Relaxed surfaces of AlFe7 (R-3m)

Miller indices refer to the conventional cell with roughly a = 8.1 Å, c = 10.0 Å. A slab's termination, or an adsorbate's site, needn't be the most stable one. Unless it was free, the lattice is the bulk crystal's, which may come from another functional.

A (10-11) slab (4 Al and 28 Fe atoms, net moment 74.9 μB), relaxed in r2SCAN:
32
Lattice="5.7649 0 0 -0.0106 5.7649 0 0 0 24.1962" pbc="T T F"
Al 5.067 0.697 7.091
Fe 2.168 0.696 7.174
Fe 2.157 3.601 7.183
Fe 5.062 3.596 7.174
Fe 0.733 2.158 8.503
Fe 3.608 2.153 8.472
Fe 0.732 5.024 8.547
Fe 3.597 5.028 8.503
Fe 2.181 0.738 9.935
Fe 5.028 0.735 9.95
Fe 2.185 3.573 9.927
Fe 5.02 3.583 9.935
Al 0.751 5.005 11.347
Fe 0.737 2.178 11.363
Fe 3.591 2.169 11.355
Fe 3.578 5.024 11.363
Fe 2.177 0.741 12.833
Al 5.003 0.76 12.849
Fe 2.163 3.595 12.842
Fe 5.018 3.587 12.833
Fe 0.726 5.03 14.247
Fe 0.734 2.182 14.261
Fe 3.569 2.192 14.269
Fe 3.573 5.026 14.261
Fe 5.023 0.741 15.649
Fe 2.157 0.737 15.693
Fe 2.146 3.612 15.724
Fe 5.022 3.607 15.693
Fe 0.692 2.169 17.023
Fe 3.597 2.164 17.013
Fe 3.586 5.069 17.023
Al 0.688 5.068 17.106

A (01-12) slab (6 Al and 42 Fe atoms, net moment 110.7 μB), relaxed in r2SCAN:
48
Lattice="5.7649 0 0 0 8.1453 0 0 0 24.3913" pbc="T T F"
Fe 2.224 0 7.039
Al 5.098 4.073 6.954
Fe 4.994 0 7.112
Fe 2.132 4.073 7.12
Fe 0.754 1.967 7.208
Fe 3.593 2.031 7.184
Fe 3.593 6.114 7.184
Fe 0.754 6.178 7.208
Al 0.783 0 9.101
Fe 3.582 0 9.121
Fe 5.034 2.041 9.148
Fe 0.73 4.073 9.13
Fe 3.615 4.073 9.094
Fe 5.034 6.104 9.148
Fe 2.176 2.053 9.163
Fe 2.176 6.092 9.163
Fe 2.178 4.073 11.138
Fe 5.023 4.073 11.144
Fe 2.178 0 11.217
Al 5.007 0 11.23
Fe 0.736 2.059 11.182
Fe 3.595 2.058 11.176
Fe 0.736 6.087 11.182
Fe 3.595 6.087 11.176
Fe 0.732 0 13.247
Fe 2.16 2.015 13.215
Fe 5.018 2.014 13.209
Al 0.747 4.073 13.161
Fe 3.576 4.073 13.174
Fe 2.16 6.131 13.215
Fe 5.018 6.131 13.209
Fe 3.576 0 13.253
Fe 0.72 2.032 15.243
Fe 3.579 2.019 15.228
Fe 0.72 6.114 15.243
Fe 3.579 6.126 15.228
Fe 2.14 0 15.298
Fe 5.024 0 15.261
Fe 2.172 4.073 15.271
Al 4.971 4.073 15.29
Fe 2.162 2.042 17.207
Fe 5 2.106 17.184
Fe 5 6.04 17.184
Fe 2.162 6.104 17.207
Fe 3.623 0 17.272
Fe 0.76 4.073 17.279
Al 0.657 0 17.438
Fe 3.53 4.073 17.352

A (11-20) slab (6 Al and 42 Fe atoms, net moment 110.4 μB), relaxed in r2SCAN with the first 16 atoms held:
48
Lattice="5.7649 0 0 0.0212 8.1603 0 0 0 24.3434" pbc="T T F"
Fe 0.74 1.008 11.143
Fe 3.588 0.995 11.143
Fe 2.184 3.037 11.143
Al 5.018 3.011 11.143
Al 0.768 5.149 11.143
Fe 3.602 5.123 11.143
Fe 2.198 7.166 11.143
Fe 5.046 7.152 11.143
Fe 2.173 1.014 13.161
Fe 5.031 1.019 13.157
Fe 0.745 3.061 13.201
Fe 3.603 3.066 13.197
Fe 2.184 5.094 13.197
Fe 5.041 5.099 13.201
Fe 0.755 7.141 13.157
Fe 3.613 7.146 13.161
Al 0.753 1.077 7.017
Al 5.034 7.083 7.017
Fe 3.597 1.075 7.127
Fe 2.203 3.102 7.106
Fe 3.583 5.058 7.106
Fe 2.189 7.085 7.127
Fe 5.023 3.104 7.156
Fe 0.763 5.057 7.156
Fe 2.173 1.015 9.12
Fe 5.032 1.022 9.125
Fe 0.748 3.065 9.097
Fe 3.597 3.072 9.105
Fe 2.189 5.089 9.105
Fe 5.038 5.096 9.097
Fe 0.755 7.138 9.125
Fe 3.613 7.146 9.12
Fe 3.585 1.044 15.225
Al 0.774 1.063 15.206
Fe 2.193 3.082 15.232
Fe 5.036 3.068 15.207
Fe 0.75 5.092 15.207
Fe 3.593 5.078 15.232
Fe 2.201 7.116 15.225
Al 5.012 7.097 15.206
Fe 4.991 0.999 17.223
Fe 0.701 3.039 17.166
Fe 3.643 3.085 17.218
Fe 2.144 5.075 17.218
Fe 5.085 5.122 17.166
Fe 0.795 7.162 17.223
Fe 2.218 1.039 17.285
Fe 3.568 7.121 17.285

A (11-23) slab (8 Al and 56 Fe atoms, net moment 149.8 μB), relaxed in r2SCAN:
64
Lattice="5.7649 0 0 -0.0106 12.8813 0 0 0 25.0892" pbc="T T F"
Fe 2.165 0.375 7.269
Fe 5.059 0.379 7.274
Fe 3.614 11.302 7.736
Fe 0.691 11.307 7.768
Al 5.061 2.911 8.43
Fe 2.152 9.407 8.415
Fe 5.042 9.38 8.43
Fe 2.155 2.91 8.501
Al 0.762 7.311 8.726
Fe 3.534 7.363 8.898
Fe 0.738 0.97 9.099
Fe 3.596 0.994 9.067
Fe 2.136 5.387 9.643
Fe 2.184 11.905 9.625
Fe 5.044 5.43 9.667
Fe 5.014 11.92 9.656
Fe 3.602 3.562 10.324
Fe 0.731 10.003 10.282
Fe 3.594 9.986 10.26
Fe 0.72 3.546 10.359
Fe 2.181 8.018 10.875
Al 5.03 8.024 10.882
Fe 2.178 1.645 10.998
Fe 5.026 1.63 11.007
Al 0.758 12.535 11.542
Fe 0.728 6.083 11.593
Fe 3.592 6.088 11.569
Fe 3.572 12.55 11.56
Fe 2.17 4.203 12.25
Fe 2.168 10.583 12.21
Fe 5.019 10.591 12.202
Fe 5.019 4.201 12.273
Fe 0.735 8.68 12.816
Fe 3.584 8.678 12.839
Fe 0.735 2.29 12.887
Fe 3.586 2.298 12.879
Fe 2.183 0.332 13.529
Al 4.997 0.346 13.547
Fe 2.163 6.793 13.52
Fe 5.026 6.798 13.496
Fe 3.576 11.237 14.092
Fe 0.729 11.251 14.083
Al 0.724 4.857 14.207
Fe 3.574 4.864 14.214
Fe 5.034 9.335 14.73
Fe 2.161 2.895 14.829
Fe 5.023 2.878 14.807
Fe 2.152 9.319 14.765
Fe 0.74 0.962 15.433
Fe 0.71 7.451 15.423
Fe 3.618 7.494 15.447
Fe 3.57 0.976 15.464
Fe 2.158 11.887 16.022
Fe 5.017 11.911 15.99
Fe 2.221 5.518 16.191
Al 4.993 5.57 16.363
Fe 3.599 9.971 16.588
Fe 0.712 3.502 16.659
Fe 3.602 3.475 16.674
Al 0.694 9.97 16.659
Fe 5.064 1.574 17.321
Fe 2.14 1.579 17.353
Fe 0.695 12.502 17.815
Fe 3.59 12.506 17.821
